Relaxed surfaces of Ba5Sn4Sc4RbNa (I4mm)

Miller indices refer to the conventional cell with roughly a = 4.8 Å, c = 49.9 Å. A slab's termination, or an adsorbate's site, needn't be the most stable one. Unless it was free, the lattice is the bulk crystal's, which may come from another functional.

A (102) slab (50 Ba, 10 Na, 10 Rb, 40 Sc and 40 Sn atoms), relaxed in r2SCAN+rVV10 with the first 44 atoms held:
150
Lattice="4.8455 0 0 0 51.0573 0 0 0 41.0139" pbc="T T F"
Ba 0 25.298 17.207
Sn 0 0.944 17.434
Ba 2.423 13.868 17.465
Sn 2.423 40.583 17.694
Sc 2.423 2.699 17.773
Sc 2.423 28.227 17.773
Sc 0 16.828 18.037
Sc 0 42.357 18.037
Sn 0 29.975 18.111
Ba 0 5.705 18.354
Sn 2.423 18.596 18.379
Ba 2.423 45.302 18.606
Na 0 33.496 18.792
Ba 2.423 22.309 19.097
Rb 0 10.432 19.268
Ba 2.423 50.366 19.585
Sn 2.423 26.012 19.813
Ba 0 38.937 19.843
Sn 0 14.594 20.073
Sc 0 2.239 20.152
Sc 0 27.767 20.152
Sc 2.423 16.368 20.416
Sc 2.423 41.897 20.416
Sn 2.423 3.986 20.49
Ba 2.423 30.773 20.733
Sn 0 43.664 20.757
Ba 0 19.314 20.985
Na 2.423 7.508 21.17
Ba 0 47.378 21.475
Rb 2.423 35.501 21.647
Ba 0 24.378 21.964
Sn 0 0.024 22.191
Ba 2.423 12.948 22.222
Sc 2.423 1.779 22.531
Sc 2.423 27.308 22.531
Sn 2.423 39.663 22.451
Sc 0 15.909 22.794
Sc 0 41.437 22.794
Sn 0 29.055 22.868
Ba 0 4.785 23.112
Sn 2.423 17.676 23.136
Ba 2.423 44.383 23.364
Na 0 32.576 23.549
Ba 2.423 21.39 23.854
Ba 2.423 16.718 7.773
Sc 0 19.287 8.749
Sn 2.423 20.752 9.016
Rb 0 12.74 9.158
Ba 2.423 24.351 9.165
Ba 2.423 1.749 9.914
Ba 0 41.468 10.243
Sn 2.423 27.802 10.347
Sn 0 16.789 10.441
Sc 0 29.296 10.626
Sc 0 4.408 10.811
Na 2.423 8.902 10.786
Ba 2.423 32.138 10.918
Sc 2.423 18.515 10.992
Sn 2.423 5.839 11.162
Sc 2.423 44.049 11.169
Ba 0 48.985 11.253
Sn 0 45.49 11.375
Ba 0 21.464 11.59
Rb 2.423 37.38 11.555
Ba 0 26.122 12.425
Ba 2.423 15.02 12.533
Sn 0 1.998 12.577
Sn 2.423 41.595 12.896
Sc 2.423 29.047 13.04
Sc 2.423 3.681 13.142
Sn 0 30.789 13.238
Sc 0 17.904 13.284
Sc 0 43.343 13.436
Na 0 34.282 13.616
Ba 0 6.725 13.713
Sn 2.423 19.633 13.739
Ba 2.423 46.385 13.94
Rb 0 11.397 14.137
Ba 2.423 23.295 14.353
Ba 2.423 0.191 14.634
Ba 0 39.889 15.003
Sn 2.423 26.913 15.099
Sn 0 15.592 15.254
Sc 0 3.174 15.403
Sc 0 28.667 15.405
Sc 2.423 17.328 15.66
Sc 2.423 42.853 15.684
Sn 2.423 4.953 15.817
Ba 2.423 31.67 15.898
Sn 0 44.65 16.092
Ba 0 20.304 16.296
Na 2.423 8.542 16.477
Rb 2.423 36.374 16.704
Ba 0 48.367 16.727
Rb 0 9.464 24.067
Ba 2.423 49.377 24.299
Ba 0 37.97 24.507
Sn 2.423 25.11 24.592
Sn 0 13.639 24.764
Sc 0 1.278 24.915
Sc 0 26.858 24.92
Sc 2.423 15.437 25.18
Sc 2.423 40.942 25.199
Sn 2.423 3.03 25.25
Ba 2.423 29.885 25.511
Sn 0 42.673 25.57
Ba 0 18.408 25.785
Rb 2.423 34.533 26.305
Ba 0 46.316 26.266
Na 2.423 7.002 26.603
Ba 0 23.411 26.745
Ba 2.423 11.937 26.94
Sn 0 50.032 26.85
Sn 2.423 38.563 27.066
Sc 2.423 0.772 27.218
Sc 2.423 26.4 27.322
Sc 0 15.008 27.42
Sc 0 40.356 27.503
Sn 0 28.188 27.6
Ba 0 3.828 27.857
Sn 2.423 16.774 27.961
Ba 2.423 43.393 28.368
Na 0 31.91 28.603
Ba 2.423 20.398 28.85
Ba 2.423 48.35 29.044
Ba 0 36.817 29.219
Sn 0 12.87 29.45
Sn 2.423 24.082 29.365
Sc 0 0.3 29.5
Sc 0 25.919 29.538
Sc 2.423 14.332 29.701
Sc 2.423 39.823 29.758
Sn 2.423 1.987 29.992
Rb 0 9.227 30.12
Ba 2.423 29.016 30.25
Sn 0 41.489 30.344
Ba 0 17.002 30.666
Na 2.423 5.382 30.75
Sn 0 49.266 31.606
Sn 2.423 37.652 31.745
Ba 0 45.758 31.734
Ba 0 22.839 31.789
Sc 2.423 25.667 31.897
Sc 2.423 50.717 31.859
Sc 0 39.087 32.115
Sn 0 27.103 32.206
Rb 2.423 33.97 32.377
Ba 0 2.36 32.603
Ba 2.423 41.791 32.978
Na 0 29.752 33.688

A (105) slab (30 Ba, 6 Na, 6 Rb, 24 Sc and 24 Sn atoms), relaxed in r2SCAN+rVV10 with the first 36 atoms held:
90
Lattice="4.8455 0 0 0 55.6767 0 0 0 29.4374" pbc="T T F"
Ba 2.423 5.481 12.313
Sn 0 22.239 12.339
Ba 0 33.319 12.313
Sn 2.423 50.077 12.339
Ba 0 11.978 12.762
Ba 2.423 39.817 12.762
Sc 2.423 23.866 13.126
Sc 0 51.704 13.126
Ba 0 2.108 13.373
Ba 2.423 29.947 13.373
Sc 0 8.168 13.611
Sc 2.423 36.006 13.611
Ba 2.423 20.097 13.995
Ba 0 47.935 13.995
Sn 2.423 9.77 14.386
Ba 0 26.567 14.431
Sn 0 37.608 14.386
Ba 2.423 54.405 14.431
Rb 0 16.313 14.857
Rb 2.423 44.152 14.857
Sn 0 5.504 15.015
Sn 2.423 33.342 15.015
Sc 0 22.812 15.307
Sc 2.423 50.65 15.307
Sc 2.423 7.113 15.793
Sc 0 34.952 15.793
Na 2.423 12.999 15.946
Na 0 40.838 15.946
Sn 2.423 24.432 16.09
Sn 0 52.271 16.09
Ba 2.423 3.372 16.675
Sn 0 20.13 16.702
Ba 0 31.211 16.675
Sn 2.423 47.969 16.702
Ba 0 9.87 17.125
Ba 2.423 37.708 17.125
Ba 2.423 8.223 7.894
Ba 0 36.061 7.894
Sn 0 24.747 8.202
Sn 2.423 52.585 8.202
Ba 0 4.546 8.729
Ba 2.423 32.384 8.729
Sc 2.423 26.067 8.768
Sc 0 53.905 8.768
Sc 0 10.436 9.478
Ba 2.423 22.442 9.52
Sc 2.423 38.274 9.478
Ba 0 50.28 9.52
Ba 2.423 0.793 9.941
Ba 0 28.631 9.941
Sn 2.423 11.759 10.09
Sn 0 39.597 10.09
Rb 0 18.46 10.293
Rb 2.423 46.298 10.293
Sn 0 7.632 10.573
Sn 2.423 35.47 10.573
Na 2.423 14.782 10.724
Na 0 42.621 10.724
Sc 0 24.979 11.088
Sc 2.423 52.818 11.088
Sc 2.423 9.174 11.5
Sc 0 37.013 11.5
Sn 2.423 26.593 11.722
Sn 0 54.431 11.722
Sc 2.423 21.727 17.361
Sc 0 49.566 17.361
Sc 0 6.059 17.91
Sc 2.423 33.898 17.91
Ba 0 0.143 18.161
Ba 2.423 27.981 18.161
Ba 2.423 18.163 18.492
Ba 0 46.002 18.492
Sn 2.423 7.539 18.782
Sn 0 35.377 18.782
Ba 0 24.23 18.938
Ba 2.423 52.069 18.938
Sn 0 3.485 19.371
Sn 2.423 31.323 19.371
Rb 0 13.979 19.622
Rb 2.423 41.818 19.622
Sc 0 20.643 19.672
Sc 2.423 48.481 19.672
Sc 2.423 4.806 20.022
Sc 0 32.644 20.022
Sn 2.423 21.911 20.263
Sn 0 49.749 20.263
Na 2.423 10.496 20.368
Na 0 38.334 20.368
Ba 0 7.216 21.405
Ba 2.423 35.055 21.405

A (105) slab (50 Ba, 10 Na, 10 Rb, 40 Sc and 40 Sn atoms, net moment 0.7 μB), relaxed in r2SCAN+rVV10 with the first 36 atoms held:
150
Lattice="4.8455 0 0 0 55.6767 0 0 0 38.1627" pbc="T T F"
Ba 2.423 3.372 16.675
Sn 0 20.13 16.702
Ba 0 31.211 16.675
Sn 2.423 47.969 16.702
Ba 0 9.87 17.125
Ba 2.423 37.708 17.125
Sc 2.423 21.757 17.488
Sc 0 49.596 17.488
Ba 0 0 17.736
Ba 2.423 27.838 17.736
Sc 0 6.059 17.974
Sc 2.423 33.898 17.974
Ba 2.423 17.988 18.358
Ba 0 45.827 18.358
Sn 2.423 7.661 18.748
Sn 0 35.5 18.748
Ba 0 24.458 18.794
Ba 2.423 52.297 18.794
Rb 0 14.205 19.22
Rb 2.423 42.043 19.22
Sn 0 3.395 19.377
Sn 2.423 31.234 19.377
Sc 0 20.703 19.67
Sc 2.423 48.542 19.67
Sc 2.423 5.005 20.155
Sc 0 32.843 20.155
Na 2.423 10.891 20.309
Na 0 38.729 20.309
Sn 2.423 22.324 20.453
Sn 0 50.162 20.453
Ba 2.423 1.264 21.038
Ba 0 29.102 21.038
Sn 0 18.022 21.065
Sn 2.423 45.86 21.065
Ba 0 7.761 21.487
Ba 2.423 35.6 21.487
Ba 2.423 8.44 7.93
Ba 0 36.278 7.932
Sn 0 24.911 8.256
Sn 2.423 52.752 8.26
Ba 0 4.682 8.624
Ba 2.423 32.521 8.624
Sc 2.423 26.209 8.842
Sc 0 54.051 8.844
Ba 2.423 22.581 9.51
Ba 0 50.424 9.518
Sc 0 10.582 9.632
Sc 2.423 38.421 9.633
Ba 2.423 0.916 9.964
Ba 0 28.752 9.959
Rb 0 18.58 10.191
Rb 2.423 46.421 10.193
Sn 2.423 11.892 10.258
Sn 0 39.731 10.26
Sn 0 7.722 10.557
Sn 2.423 35.56 10.557
Na 2.423 14.912 10.783
Na 0 42.752 10.784
Sc 0 25.094 11.156
Sc 2.423 52.936 11.16
Sc 2.423 9.263 11.573
Sc 0 37.101 11.573
Sn 2.423 26.683 11.805
Sn 0 54.521 11.808
Ba 2.423 5.518 12.181
Ba 0 33.357 12.181
Sn 0 22.319 12.295
Sn 2.423 50.164 12.302
Ba 0 12.094 12.958
Ba 2.423 39.931 12.96
Sc 2.423 23.936 13.169
Sc 0 51.776 13.178
Ba 0 2.172 13.33
Ba 2.423 30.012 13.323
Sc 0 8.238 13.587
Sc 2.423 36.075 13.588
Ba 2.423 20.169 13.916
Ba 0 48.009 13.921
Sn 2.423 9.806 14.492
Ba 0 26.68 14.543
Sn 0 37.642 14.493
Ba 2.423 54.52 14.548
Rb 0 16.349 14.622
Rb 2.423 44.189 14.623
Sn 0 5.562 14.985
Sn 2.423 33.398 14.985
Sc 0 22.825 15.277
Sc 2.423 50.665 15.287
Sc 2.423 7.118 15.786
Sc 0 34.955 15.787
Na 2.423 13.045 16.084
Sn 2.423 24.431 16.115
Na 0 40.882 16.084
Sn 0 52.277 16.12
Sc 2.423 19.655 21.921
Sc 0 47.49 21.916
Ba 2.423 25.651 22.126
Ba 0 53.477 22.135
Sc 0 3.943 22.328
Sc 2.423 31.785 22.325
Ba 2.423 15.81 22.573
Ba 0 43.641 22.574
Sn 2.423 5.528 23.121
Sn 0 33.351 23.122
Ba 0 22.344 23.33
Ba 2.423 50.16 23.331
Sn 0 1.25 23.652
Rb 0 12.012 23.699
Sn 2.423 29.101 23.66
Rb 2.423 39.842 23.706
Sc 0 18.572 24.007
Sc 2.423 46.394 24.009
Sc 2.423 2.854 24.465
Sc 0 30.682 24.479
Na 2.423 8.735 24.879
Sn 2.423 20.178 24.919
Na 0 36.563 24.885
Sn 0 48.005 24.915
Sn 0 15.758 25.268
Ba 0 26.883 25.327
Sn 2.423 43.583 25.269
Ba 2.423 54.743 25.335
Ba 0 5.565 25.884
Ba 2.423 33.387 25.892
Sc 2.423 17.379 25.978
Sc 0 45.208 25.979
Sc 0 1.766 26.565
Sc 2.423 29.588 26.578
Ba 2.423 23.673 26.98
Ba 0 51.524 26.968
Ba 2.423 13.793 27.092
Ba 0 41.625 27.105
Sn 2.423 3.228 27.464
Sn 0 31.055 27.474
Ba 0 19.855 27.709
Ba 2.423 47.694 27.707
Sn 2.423 27.025 28.036
Sn 0 54.883 28.036
Sc 0 16.242 28.241
Sc 2.423 44.079 28.241
Rb 0 9.7 28.529
Rb 2.423 37.526 28.535
Sc 2.423 0.513 28.694
Sc 0 28.331 28.69
Sn 2.423 17.467 28.893
Sn 0 45.304 28.893
Na 2.423 6.163 29.153
Na 0 33.987 29.164
Ba 0 2.912 30.108
Ba 2.423 30.719 30.116

A (115) slab (40 Ba, 8 Na, 8 Rb, 32 Sc and 32 Sn atoms, net moment 0.2 μB), relaxed in r2SCAN+rVV10 with the first 50 atoms held:
120
Lattice="6.8525 0 0 3.4263 52.9756 0 0 0 29.6904" pbc="T T F"
Sc 5.139 46.031 12.231
Sc 8.566 46.031 12.231
Ba 6.853 51.867 12.415
Sc 1.713 4.706 12.592
Sc 5.139 4.706 12.592
Na 3.426 10.338 12.706
Sn 6.853 21.246 12.813
Ba 3.426 42.623 12.877
Ba 6.853 1.328 13.248
Ba 3.426 22.382 13.201
Sn 6.853 32.878 13.167
Sn 6.853 43.767 13.268
Rb 6.853 12.713 13.518
Sn 3.426 2.461 13.635
Ba 3.426 34.091 13.582
Sc 1.713 18.989 13.852
Sc 5.139 18.989 13.852
Ba 6.853 24.825 14.036
Sc 5.139 30.64 14.213
Sc 8.566 30.64 14.213
Na 6.853 36.272 14.327
Sn 3.426 47.18 14.434
Ba 3.426 15.582 14.498
Sn 6.853 5.836 14.789
Ba 6.853 48.315 14.822
Sn 6.853 16.725 14.889
Ba 3.426 27.262 14.869
Rb 3.426 38.647 15.139
Ba 3.426 7.049 15.203
Sn 6.853 28.394 15.256
Sc 5.139 44.923 15.473
Sc 8.566 44.923 15.473
Ba 3.426 50.759 15.658
Sc 1.713 3.598 15.834
Sc 5.139 3.598 15.834
Na 6.853 9.23 15.948
Sn 3.426 20.138 16.055
Ba 6.853 41.515 16.119
Ba 6.853 21.274 16.443
Sn 3.426 31.77 16.41
Ba 3.426 0.22 16.49
Sn 3.426 42.659 16.51
Rb 3.426 11.605 16.76
Ba 6.853 32.983 16.824
Sn 6.853 1.353 16.877
Sc 1.713 17.881 17.094
Sc 5.139 17.881 17.094
Ba 3.426 23.717 17.279
Sc 5.139 29.532 17.455
Sc 8.566 29.532 17.455
Sn 3.426 49.476 8.172
Ba 6.853 50.408 8.156
Sn 6.853 8.082 8.58
Ba 3.426 9.003 8.589
Ba 6.853 0.023 8.924
Sc 5.086 47.269 9.137
Sc 8.619 47.269 9.137
Na 6.853 11.247 9.35
Sc 1.666 5.89 9.535
Sc 5.187 5.89 9.535
Rb 3.426 14.203 9.747
Sn 3.426 22.328 9.703
Ba 6.853 23.281 9.729
Ba 6.853 43.817 9.653
Ba 3.426 2.415 10.007
Sn 3.426 44.951 10.015
Sn 3.426 33.892 10.079
Ba 6.853 34.834 10.116
Sn 6.853 3.53 10.338
Ba 3.426 25.883 10.523
Sc 1.778 20.127 10.72
Sc 5.075 20.127 10.72
Na 3.426 37.06 10.816
Sc 5.097 31.727 11.085
Sc 8.608 31.727 11.085
Ba 6.853 16.697 11.32
Sn 6.853 48.339 11.252
Sn 3.426 7.02 11.63
Sn 3.426 17.788 11.61
Ba 6.853 28.294 11.639
Rb 6.853 39.663 11.717
Ba 3.426 49.539 11.703
Sn 3.426 29.417 11.971
Ba 6.853 8.209 12.101
Ba 6.853 14.379 17.633
Na 3.426 35.236 17.742
Sn 6.853 46.16 17.713
Ba 6.853 26.031 17.992
Ba 3.426 47.273 18.047
Sn 3.426 4.781 18.069
Sn 3.426 15.543 18.052
Ba 6.853 5.931 18.356
Sn 3.426 27.246 18.454
Sc 5.195 43.829 18.593
Sc 8.51 43.829 18.593
Rb 6.853 37.738 18.863
Sc 1.779 2.46 18.977
Sc 5.073 2.46 18.977
Na 3.426 8.011 19.233
Ba 6.853 49.683 19.162
Sn 6.853 19.078 19.344
Ba 3.426 40.753 19.615
Sn 6.853 41.659 19.602
Ba 3.426 20.191 19.676
Sn 6.853 30.63 19.69
Sn 3.426 0.258 19.989
Ba 3.426 31.791 20.002
Ba 3.426 52.289 19.967
Sc 1.652 16.703 20.141
Sc 5.2 16.703 20.141
Rb 6.853 10.644 20.532
Sc 5.208 28.298 20.56
Sc 8.497 28.298 20.56
Ba 6.853 22.57 20.764
Na 6.853 33.675 20.938
Sn 6.853 14.516 21.123
Ba 3.426 13.646 21.175
Ba 3.426 25.164 21.548
Sn 6.853 26.09 21.529
Rb 3.426 36.197 22.068

A (115) slab (40 Ba, 8 Na, 8 Rb, 32 Sc and 32 Sn atoms, net moment 0.1 μB), relaxed in r2SCAN+rVV10 with the first 44 atoms held:
120
Lattice="6.8525 0 0 3.4263 52.9756 0 0 0 28.7617" pbc="T T F"
Sn 3.426 52.112 12.014
Sc 1.713 15.665 12.231
Sc 5.139 15.665 12.231
Ba 3.426 21.502 12.415
Sc 5.139 27.316 12.592
Sc 8.566 27.316 12.592
Na 3.426 32.948 12.706
Sn 6.853 43.856 12.813
Ba 6.853 12.258 12.877
Sn 3.426 2.512 13.167
Ba 6.853 23.938 13.248
Ba 3.426 44.991 13.201
Sn 3.426 13.401 13.268
Rb 6.853 35.323 13.518
Ba 6.853 3.725 13.582
Sn 3.426 25.07 13.635
Sc 5.139 41.599 13.852
Sc 8.566 41.599 13.852
Ba 6.853 47.435 14.036
Sc 1.713 0.274 14.213
Sc 5.139 0.274 14.213
Na 3.426 5.906 14.327
Sn 6.853 16.814 14.434
Ba 3.426 38.191 14.498
Ba 3.426 17.95 14.822
Sn 6.853 28.446 14.789
Sn 6.853 39.335 14.889
Ba 3.426 49.872 14.869
Rb 6.853 8.281 15.139
Ba 3.426 29.659 15.203
Sn 6.853 51.004 15.256
Sc 1.713 14.557 15.473
Sc 5.139 14.557 15.473
Ba 6.853 20.394 15.658
Sc 1.713 26.208 15.834
Sc 5.139 26.208 15.834
Na 6.853 31.84 15.948
Ba 3.426 11.15 16.119
Sn 3.426 42.748 16.055
Sn 6.853 1.404 16.41
Ba 6.853 43.883 16.443
Sn 6.853 12.293 16.51
Ba 3.426 22.83 16.49
Rb 3.426 34.215 16.76
Ba 3.427 42.05 7.633
Ba 6.856 0.644 7.991
Rb 6.85 10.926 8.164
Sn 6.852 19.102 8.165
Ba 3.426 20.028 8.158
Sn 6.853 41.979 8.521
Sn 6.852 30.685 8.57
Ba 3.426 31.615 8.592
Sn 3.43 0.584 8.872
Ba 6.852 22.625 8.924
Sc 1.626 16.892 9.165
Sc 5.226 16.893 9.165
Ba 6.854 45.574 9.213
Na 6.852 33.849 9.32
Sc 5.186 28.494 9.533
Sc 8.518 28.494 9.533
Ba 3.429 4.147 9.565
Ba 3.426 13.466 9.697
Sn 3.426 44.984 9.664
Rb 3.426 36.813 9.813
Sn 6.857 3.547 10.032
Sn 6.852 14.5 9.979
Ba 3.426 25.017 10.009
Sn 6.852 26.136 10.338
Ba 3.418 48.4 10.557
Na 6.837 6.621 10.717
Sc 5.126 42.767 10.701
Sc 8.58 42.767 10.703
Sc 1.715 1.387 11.067
Sc 5.146 1.391 11.068
Ba 6.853 39.448 11.058
Sn 3.426 17.965 11.248
Ba 6.856 51.06 11.456
Rb 3.416 9.254 11.552
Sn 3.426 29.627 11.628
Sn 3.427 40.489 11.614
Ba 6.853 19.184 11.712
Ba 6.853 30.817 12.095
Ba 3.432 2.679 16.79
Sn 6.853 23.957 16.879
Sc 5.139 40.457 17.092
Sc 8.573 40.451 17.091
Sc 5.125 52.132 17.469
Sc 8.57 52.146 17.472
Ba 6.854 37.025 17.559
Sn 3.428 15.797 17.711
Ba 3.405 46.227 17.651
Na 6.854 4.901 17.785
Ba 6.854 16.917 18.047
Sn 3.429 38.064 18.004
Ba 6.851 48.73 18.036
Sn 3.426 27.351 18.063
Ba 6.852 28.549 18.367
Sn 3.427 49.782 18.449
Sc 1.766 13.473 18.592
Sc 5.089 13.472 18.593
Rb 3.434 7.395 18.983
Sc 1.763 25.058 18.993
Sc 5.089 25.058 18.993
Ba 3.427 19.312 19.16
Na 3.426 30.5 19.252
Sn 6.856 41.603 19.372
Ba 6.856 10.405 19.614
Sn 3.428 11.302 19.595
Sn 3.412 0.405 19.675
Ba 3.43 42.556 19.702
Ba 6.852 1.553 19.95
Ba 6.853 21.907 19.966
Sn 3.426 22.861 19.987
Sc 5.206 39.223 20.028
Sc 8.504 39.224 20.029
Rb 6.85 33.38 20.432
Sc 5.123 51.123 20.425
Sc 8.568 51.114 20.415
Na 3.431 3.569 20.608
Ba 6.858 44.886 20.669
